Relaxed structures: amorphous Hf57La32Y11 oxide

A learned potential made each cell by melting and quenching, and DFT then relaxed it at 0 K.

A cell of the glass, with its volume free (Hf21La12O66Y4), relaxed in r2SCAN+rVV10:
103
Lattice="11.3779 0 0 0 11.3779 0 0 0 11.3779" pbc="T T T"
La 0.826 2.383 0.019
O 7.793 3.938 0.229
O 2.721 6.847 0.245
O 3.963 9.474 0.212
Hf 10.049 9.547 0.212
La 9.699 5.447 0.276
O 2.823 3.761 0.394
Hf 2.039 10.523 0.397
O 6.459 1.432 0.637
O 10.215 3.056 0.706
O 7.915 8.889 0.742
O 0.202 0.072 0.786
Y 4.35 2.296 1.007
Hf 8.567 2.07 1.196
O 2.809 0.807 1.252
Hf 1.775 5.276 1.398
Y 6.631 10.693 1.362
Hf 4.033 7.823 1.495
O 8.816 11.343 1.46
Hf 6.477 4.712 1.564
O 5.597 6.588 1.66
O 10.65 9.318 2.116
O 0.083 6.146 2.203
O 2.489 9.613 2.183
O 8.158 5.733 2.281
O 1.257 3.567 2.478
O 4.932 3.816 2.624
O 5.4 9.058 2.606
O 7.3 2.884 2.722
Y 7.314 7.705 2.746
Hf 10.718 11.359 2.745
O 5.157 0.654 2.777
O 2.892 6.673 2.785
O 9.799 1.715 3.039
La 0.91 8.128 3.18
Hf 3.187 0.044 3.283
O 1.233 0.639 3.447
Hf 5.771 2.299 3.928
La 9.838 5.502 4.095
O 3.489 1.962 4.17
Hf 1.573 2.645 4.204
La 4.087 5.309 4.452
O 5.822 7.017 4.468
O 8.552 7.417 4.542
O 10.354 10.596 4.541
O 3.484 10.083 4.697
Hf 5.09 8.903 4.787
O 6.772 9.888 4.911
O 0.01 7.224 4.964
O 2.009 4.416 5.084
La 9.315 1.432 5.34
O 5.719 3.836 5.331
O 6.716 1.436 5.541
O 9.23 3.805 5.465
O 0.276 2.16 5.663
O 3.442 6.918 6.076
La 9.864 8.738 6.117
La 7.166 6.651 6.481
La 1.205 6.097 6.608
O 9.548 6.215 6.719
O 5.377 8.633 6.783
Y 6.844 10.496 6.986
Hf 6.27 2.832 7.06
O 9.169 10.906 7.08
O 1.927 0.714 7.269
O 4.32 2.721 7.465
Hf 9.542 4.376 7.472
O 7.443 4.463 7.477
Hf 0.525 2.246 7.68
O 9.804 2.261 7.655
O 0.205 4.263 7.701
O 0.276 8.142 7.734
Hf 4.197 7.322 7.934
O 7.866 8.544 7.897
O 7.325 1.073 8.093
La 1.062 10.19 8.348
O 4.98 11.297 8.279
O 5.462 5.798 8.414
Hf 3.416 1.27 8.48
O 2.642 6.112 8.581
O 3.038 8.806 8.718
Hf 9.281 0.591 8.853
O 11.28 0.832 9.137
O 1.992 2.656 9.124
O 6.217 3.084 9.147
O 9.117 4.696 9.426
O 5.55 8.259 9.441
La 3.761 4.323 9.609
Hf 7.084 4.835 9.693
Hf 4.464 9.894 9.711
Hf 7.532 8.553 9.948
O 9.118 10.14 9.856
O 2.686 11.151 9.9
Hf 6.424 1.249 9.98
La 0.975 7.157 9.972
O 4.41 1.736 10.276
O 7.554 6.649 10.421
O 8.448 1.468 10.465
O 6.372 10.526 10.456
O 0.694 9.405 10.704
O 10.149 7.684 10.937
O 0.638 5.091 11.119
O 5.457 4.58 11.194

A cell of the glass, with its volume free (Hf21La12O66Y4), relaxed in r2SCAN+rVV10:
103
Lattice="11.1439 0 0 0 11.1439 0 0 0 11.1439" pbc="T T T"
O 3.392 3.08 0.041
O 4.419 0.443 0.198
O 3.171 6.127 0.405
La 7.362 1.292 0.513
Hf 1.895 4.471 0.549
O 0.917 2.318 0.568
O 9.674 1.892 0.794
O 8.806 6.072 0.784
O 9.002 10.686 0.85
O 6.24 6.372 0.933
O 1.59 8.515 0.884
O 0.196 5.563 0.986
O 4.61 8.93 1.164
O 7.243 3.744 1.42
Hf 10.964 0.485 1.474
O 7.388 8.621 1.614
O 2.167 0.221 1.651
Y 10.825 7.633 1.73
Hf 3.171 7.767 1.922
La 9.758 3.899 1.993
Hf 4.289 10.868 2.089
O 6.36 10.958 2.318
Hf 7.736 6.759 2.397
O 2.154 4.373 2.504
La 4.938 4.551 2.614
O 10.6 9.967 2.626
Hf 8.377 10.048 2.673
O 8.469 1.16 3.056
O 4.365 1.486 3.179
O 1.378 7.403 3.176
O 0.128 1.542 3.251
O 3.781 6.507 3.304
O 9.085 8.076 3.279
O 3.529 9.368 3.367
O 8.932 5.413 3.505
O 6.4 6.187 3.774
Y 6.465 1.25 4.029
La 2.219 2.414 4.016
La 1.375 9.985 4.03
O 6.325 3.448 4.214
Hf 2.034 5.766 4.244
O 3.603 4.302 4.585
O 8.188 10.301 4.723
O 0.602 4.355 4.817
Hf 7.478 4.883 4.917
La 9.716 1.29 5.036
O 5.492 10.713 5.321
O 2.389 0.517 5.389
O 8.95 3.636 5.59
O 0.11 6.883 5.601
La 9.479 8.527 5.673
La 4.396 8.626 5.745
O 10.949 10.587 5.694
O 7.483 1.355 6.106
O 2.745 6.356 6.095
O 2.063 8.91 6.072
Hf 10.38 5.009 6.163
O 8.708 6.308 6.377
O 6.792 8.41 6.546
Y 4.266 4.76 6.606
O 6.481 5.079 6.625
Hf 7.121 10.512 6.616
La 4.343 1.193 6.687
O 2.58 2.982 6.681
Hf 1.313 7.404 7.173
La 1.406 10.921 7.408
O 10.575 3.282 7.531
O 8.831 9.965 7.466
O 3.867 10.175 7.562
O 5.341 3.081 7.666
O 4.908 6.759 7.727
O 0.349 5.618 7.828
Hf 7.017 6.733 7.755
La 7.801 2.899 7.925
Hf 1.367 3.646 8.102
O 6.148 0.166 8.169
O 0.289 8.943 8.187
O 3.188 4.663 8.735
O 8.105 5.33 8.935
O 3.845 1.397 9.118
O 1.193 1.815 9.07
O 2.089 7.38 9.151
O 9.025 1.293 9.342
Hf 4.72 10.532 9.449
Hf 3.91 6.548 9.524
O 7.409 7.783 9.522
Hf 4.666 3.26 9.551
La 9.003 9.878 9.712
O 4.641 8.418 9.811
O 2.579 10.392 9.824
O 0.707 4.212 9.991
O 5.419 5.202 9.971
Y 10.251 5.823 9.991
Hf 10.537 2.36 10.136
O 6.589 2.948 10.087
Hf 1.148 8.991 10.161
O 6.595 10.232 10.518
O 9.301 3.916 10.579
O 10.493 8.039 10.64
O 0.249 10.931 10.686
Hf 2.432 1.104 10.832
Hf 7.28 4.895 10.877
Hf 6.233 8.333 11.133

A cell of the glass, with its volume free (Hf21La12O66Y4), relaxed in r2SCAN+rVV10:
103
Lattice="11.338 0 0 0 11.338 0 0 0 11.338" pbc="T T T"
Hf 5.819 0.562 0.116
O 6.844 2.39 0.31
Hf 6.495 4.414 0.426
Hf 3.756 5.782 0.541
O 1.672 8.922 0.696
O 1.664 5.993 0.835
O 10.317 10.188 0.773
La 6.147 8.355 0.892
O 1.536 3.024 1.069
O 10.292 4.913 1.073
O 4.679 4.173 1.324
O 8.672 8.337 1.406
Hf 0.878 10.517 1.564
O 7.24 10.641 1.563
O 9.773 1.367 1.807
Hf 0.695 4.555 1.993
Hf 1.904 7.569 2.147
O 5.441 1.096 2.189
O 7.473 4.245 2.218
O 3.797 7.04 2.218
Y 7.752 2.118 2.339
La 8.759 6.182 2.521
Hf 9.051 10.06 2.519
O 1.632 0.68 2.831
La 3.511 2.587 2.761
O 6.51 6.989 2.794
O 4.997 9.343 2.789
O 0.203 6.657 2.97
O 10.823 10.711 3.217
Hf 11.099 1.391 3.302
O 2.251 4.511 3.279
O 10.963 3.43 3.389
O 1.357 9.019 3.393
Hf 6.061 10.882 3.379
O 8.051 0.058 3.803
O 9.316 8.557 4.007
Hf 5.223 7.742 4.154
O 8.023 2.799 4.459
Hf 11.294 7.86 4.647
O 4.618 3.482 4.777
O 9.34 5.483 4.948
O 5.525 0.564 5.018
O 6.529 9.48 4.965
O 2.698 1.885 5.067
Hf 9.784 3.562 5.05
O 3.983 6.507 5.124
O 10.35 1.434 5.162
La 2.185 10.945 5.156
O 3.941 9.204 5.341
La 6.446 4.68 5.419
O 6.855 7.008 5.414
La 2.406 4.514 5.564
O 0.957 6.488 5.688
Hf 8.142 8.483 5.799
Y 7.962 0.994 5.87
O 0.964 9.102 5.902
Hf 4.476 1.909 6.201
O 0.215 3.603 6.319
O 10.061 7.897 6.523
Y 2.794 7.736 6.669
Hf 5.249 10.037 6.72
O 9.047 10.241 6.677
O 6.32 2.642 6.755
O 0.504 0.069 7.044
O 3.8 0.107 6.974
O 9.15 3.12 6.957
La 10.465 5.611 7.277
Hf 10.926 1.864 7.384
O 6.642 0.058 7.491
O 5.544 5.503 7.46
Hf 11.053 9.624 7.464
O 7.051 8.791 7.557
O 3.518 3.032 7.652
O 2.749 5.834 7.833
O 4.263 8.881 8.027
O 9.288 0.934 8.25
O 1.211 8.618 8.483
Hf 4.184 4.581 8.602
Hf 8.008 10.369 8.603
O 8.621 5.531 8.668
La 7.442 2.574 8.856
La 6.741 6.728 9.016
O 0.459 1.98 9.156
O 11.292 4.846 9.265
O 10.014 9.906 9.303
O 5.914 4.152 9.729
La 1.411 6.57 9.791
La 3.129 9.716 9.957
O 7.412 0.316 10.102
O 7.731 8.791 10.095
O 3.057 4.535 10.315
O 9.184 3.096 10.353
Y 2.234 2.316 10.458
Hf 9.67 5.022 10.484
O 10.479 7.075 10.489
La 10.194 1.016 10.635
O 3.399 7.469 10.587
O 4.149 1.288 10.672
Hf 9.528 8.673 10.917
O 5.038 10.066 11.109
O 5.55 6.261 11.2
O 1.234 0.309 11.318
O 7.97 5.828 11.332

A cell of the glass, with its volume free (Hf21La12O66Y4), relaxed in r2SCAN+rVV10:
103
Lattice="11.2788 0 0 0 11.2788 0 0 0 11.2788" pbc="T T T"
Hf 3.182 1.105 0.075
O 5.224 1.641 0.137
Hf 4.692 8.653 0.105
O 8.204 6.129 0.196
Hf 8.516 9.888 0.192
Hf 0.7 10.432 0.382
La 10.111 4.881 0.539
O 10.019 2.53 0.705
O 6.582 9.354 0.691
O 5.366 6.733 1.027
O 7.947 0.499 1.142
O 4.166 10.665 1.063
Hf 1.282 7.337 1.205
O 2.973 2.684 1.341
La 5.984 4.044 1.294
O 2.568 5.742 1.342
Hf 5.932 0.249 1.541
O 1.779 0.383 1.558
O 3.301 8.284 1.628
O 9.266 9.154 1.885
O 10.78 6.743 1.958
O 0.816 9.241 2.013
La 7.411 7.359 2.146
Y 0.414 2.11 2.254
O 11.262 4.275 2.593
O 5.917 1.931 2.653
O 7.708 4.9 2.69
Hf 3.83 6.445 2.801
O 10.563 0.318 2.93
O 4.488 4.551 2.978
Y 2.777 10.044 2.961
O 6.282 10.448 3.249
O 1.785 7.025 3.342
Y 3.718 2.477 3.444
O 5.623 7.31 3.543
Hf 10.651 9.635 3.496
La 8.306 0.639 3.558
Hf 0.034 5.892 3.79
O 3.889 0.305 4.038
O 1.583 2.276 4.013
O 8.937 9.869 4.502
O 8.958 2.612 4.552
Hf 8.062 4.359 4.556
O 10.818 7.915 4.647
O 1.172 10.159 4.612
O 9.614 5.576 4.908
O 3.907 8.943 4.88
O 3.612 6.272 5.007
Hf 5.295 10.49 5.008
O 7.02 6.114 5.523
Hf 5.266 7.313 5.492
O 6.663 0.699 5.58
O 0.98 5.654 5.634
Y 1.281 1.017 5.709
O 6.458 3.507 5.667
La 1.72 8.041 5.713
O 3.612 2.47 5.755
La 8.727 8.063 5.931
O 6.31 8.964 6.118
O 10.582 0.475 6.419
La 2.906 4.539 6.482
Hf 5.362 1.993 6.557
La 8.713 1.61 6.793
O 8.591 3.963 7.04
O 4.497 11.215 6.955
O 0.915 3.14 7.101
Hf 6.834 4.96 7.259
La 10.62 5.18 7.343
O 5.074 6.32 7.336
O 8.719 9.845 7.435
O 5.084 3.666 7.827
O 0.101 7.507 7.844
O 8.395 6.491 7.855
O 1.435 0.531 7.971
O 2.3 9.017 8.032
O 6.54 1.517 8.201
La 6.553 10.181 8.374
La 10.623 10.227 8.395
Hf 3.162 10.824 8.546
O 2.629 5.696 8.62
Hf 0.458 2.266 8.844
O 9.896 1.477 8.966
Hf 1.573 7.444 9.249
O 3.849 1.478 9.316
O 6.6 5.218 9.271
Hf 4.668 6.081 9.318
O 11.05 4.075 9.445
Hf 5.561 2.628 9.616
Hf 7.771 6.909 9.718
O 5.965 7.742 9.705
O 4.603 9.98 9.72
O 8.832 8.588 10
O 7.811 11.179 9.977
O 3.435 7.432 10.271
O 2.131 10.86 10.356
O 1.476 2.136 10.549
O 4.532 4.32 10.452
O 7.372 2.925 10.627
O 0.858 8.654 10.746
Hf 8.798 1.563 10.754
O 0.742 6.205 10.786
La 2.218 4.351 10.912
O 10.244 11.002 10.934

A cell of the glass, with its volume free (Hf21La12O66Y4), relaxed in r2SCAN+rVV10:
103
Lattice="11.2633 0 0 0 11.2633 0 0 0 11.2633" pbc="T T T"
O 11.004 7.851 0.031
Hf 6.771 0.773 0.081
Hf 3.986 6.885 0.08
Hf 1.975 4.43 0.206
O 4.169 4.855 0.17
Hf 1.406 1.244 0.406
O 6.06 6.933 0.55
La 9.832 3.241 0.559
Hf 6.388 4.796 0.669
O 8.285 5.262 1.108
O 6.785 2.885 1.263
O 1.583 9.172 1.349
O 0.882 3.082 1.375
O 0.009 0.315 1.522
La 4.06 10.046 1.482
O 5.422 0.644 1.573
Hf 0.835 7.196 1.734
Hf 9.546 10.725 1.749
O 9.17 8.822 1.906
O 2.649 0.694 1.999
O 1.88 5.46 2.027
O 3.844 7.523 2.043
O 7.991 0.67 2.102
La 4.171 2.527 2.183
O 6.11 9.168 2.415
O 5.621 5.111 2.52
O 10.531 6.245 2.481
Hf 5.968 7.198 2.75
O 9.443 3.312 2.828
Hf 7.547 2.518 3.239
Hf 8.86 5.29 3.236
O 7.819 6.982 3.512
O 1.055 7.997 3.625
O 10.166 10.51 3.733
La 1.33 10.857 3.67
Y 6.847 10.613 3.808
La 0.854 4.242 3.895
O 5.686 2.423 4.005
O 3.469 9.638 3.961
O 2.962 3.039 4.097
Hf 3.05 7.561 4.132
La 9.86 8.196 4.222
O 7.521 4.226 4.366
O 5.034 7.047 4.477
O 7.933 1.218 4.74
O 0.589 1.555 4.87
O 10.059 5.421 4.904
O 2.626 5.74 4.864
La 5.132 4.637 5.082
O 7.96 9.517 5.308
O 5.462 11.101 5.353
La 9.875 0.461 5.822
O 2.549 0.091 5.947
Hf 2.426 2.17 5.874
O 2.964 8.152 6.074
Hf 3.984 9.924 6.061
Y 6.294 1.651 6.198
O 1.355 3.824 6.33
O 4.32 2.558 6.524
O 0.15 9.887 6.54
O 9.513 7.749 6.562
Y 9.26 5.555 6.917
O 7.217 6.551 6.899
Hf 7.593 8.607 7.074
La 2.33 6.145 7.19
O 5.636 9.117 7.154
O 6.653 3.657 7.256
O 4.506 5.264 7.408
O 0.03 5.744 7.847
O 10.792 1.049 7.852
O 8.041 1.234 7.856
Hf 10.608 8.77 7.943
O 2.227 1.905 8.032
O 8.883 9.904 8.114
O 3.574 10.155 8.127
Y 1.567 11.136 8.077
La 0.312 3.287 8.436
Hf 6.018 6.073 8.419
O 9.252 3.955 8.532
O 1.148 8.006 8.823
Hf 7.562 2.949 8.861
La 4.034 3.136 8.926
O 6.846 8.003 9.082
O 9.608 7.234 9.218
Hf 4.993 9.163 9.186
Hf 9.561 0.377 9.347
O 2.177 4.657 9.336
O 4.487 7.089 9.319
O 11.09 10.126 9.491
O 6.618 4.749 9.819
Hf 0.114 6.433 9.766
O 5.918 1.987 9.911
O 11.063 1.648 10.369
O 2.055 11.05 10.421
O 8.453 1.823 10.455
O 5.867 10.387 10.521
Hf 1.41 9.155 10.642
O 3.528 8.852 10.715
O 11.26 4.708 10.755
O 2.864 2.598 11.082
O 1.923 6.687 11.101
La 8.36 8.084 11.077
O 8.666 10.614 11.06

A cell of the glass, with its volume free (Hf21La11O66Y5), relaxed in r2SCAN+rVV10:
103
Lattice="11.3422 0 0 0 11.3422 0 0 0 11.3422" pbc="T T T"
La 10.646 10.769 0.032
Hf 7.484 4.906 0.121
La 10.025 7.228 0.117
La 11.308 3.796 0.226
O 7.466 7.006 0.424
Hf 3.046 1.713 0.566
Hf 3.632 4.992 0.663
O 9.454 5.05 0.746
Hf 2.283 9.872 0.935
Hf 5.403 10.915 0.851
O 7.11 0.606 1.444
O 10.063 1.764 1.361
O 1.644 4.954 1.437
O 1.361 2.336 1.642
O 9.014 9.579 1.572
Hf 8.137 2.299 1.707
O 3.926 3.087 1.851
O 7.015 3.982 1.892
O 3.609 11.302 1.886
Hf 7.34 8.254 1.983
O 11.122 7.527 2.084
O 0.61 10.423 2.132
O 2.948 8.476 2.183
O 3.807 5.59 2.574
O 6.111 9.777 2.579
Y 1.779 6.731 2.882
Y 0.132 1.155 3.107
Hf 2.325 3.603 3.053
O 6.671 6.883 3.228
Hf 8.013 10.886 3.154
Hf 10.649 8.933 3.411
O 8.213 1.483 3.57
O 8.553 8.505 3.676
La 5.738 4.415 3.835
O 9.985 10.893 3.798
O 8.622 4.955 3.935
La 4.009 9.414 3.948
O 1.838 2.001 4.117
O 0.946 4.801 4.103
O 1.069 8.401 4.251
O 10.423 2.596 4.649
O 3.494 3.89 4.778
Hf 8.093 6.738 4.751
O 10.249 6.838 4.769
Hf 10.245 4.531 4.939
O 2.564 10.723 5.005
O 7.512 10.654 5.05
O 5.66 2.383 5.277
O 2.596 6.606 5.334
Y 9.387 0.816 5.636
O 6.51 5.638 5.636
La 3.42 1.518 5.731
O 5.129 8.462 5.83
Hf 0.516 7.309 5.929
O 10.815 9.219 5.979
Hf 2.144 4.658 6.053
O 0.074 0.617 6.481
O 0.262 5.236 6.507
Hf 1.266 10.294 6.469
O 9.01 4.998 6.616
O 7.931 7.732 6.626
Hf 6.776 9.526 6.58
O 5.482 11.183 6.701
Hf 6.302 1.763 7.018
O 8.308 1.958 7.002
Hf 3.9 7.331 6.984
O 1.976 8.413 6.97
O 2.095 3.02 7.216
Hf 7.212 5.509 7.529
O 8.486 10.384 7.539
O 2.491 0.059 7.639
O 2.895 5.641 7.706
O 10.956 7.313 7.878
Hf 10.004 9.096 7.897
O 4.491 1.974 7.971
O 6.555 3.678 8.032
O 5.434 6.362 8.125
Y 10.381 5.208 8.412
La 0.829 1.458 8.496
O 0.224 10.112 8.481
O 3.794 8.434 8.634
O 6.325 9.336 8.587
La 4.272 4.035 8.863
La 4.392 11.01 8.889
O 6.768 0.774 9.009
Y 8.479 2.341 9.157
O 10.629 3.147 9.24
O 8.286 5.447 9.376
La 1.668 7.631 9.428
Hf 7.746 10.461 9.574
O 9.297 9.026 9.847
O 9.303 0.472 9.906
O 0.131 5.886 10.216
La 5.369 7.673 10.216
O 2.851 3.39 10.719
O 3.284 6.58 10.849
O 1.747 0.363 11.001
O 4.721 1.018 10.992
O 5.463 5.031 10.962
O 7.911 2.967 11.09
O 4.044 9.651 11.15
O 0.887 8.913 11.159
O 6.705 9.679 11.211
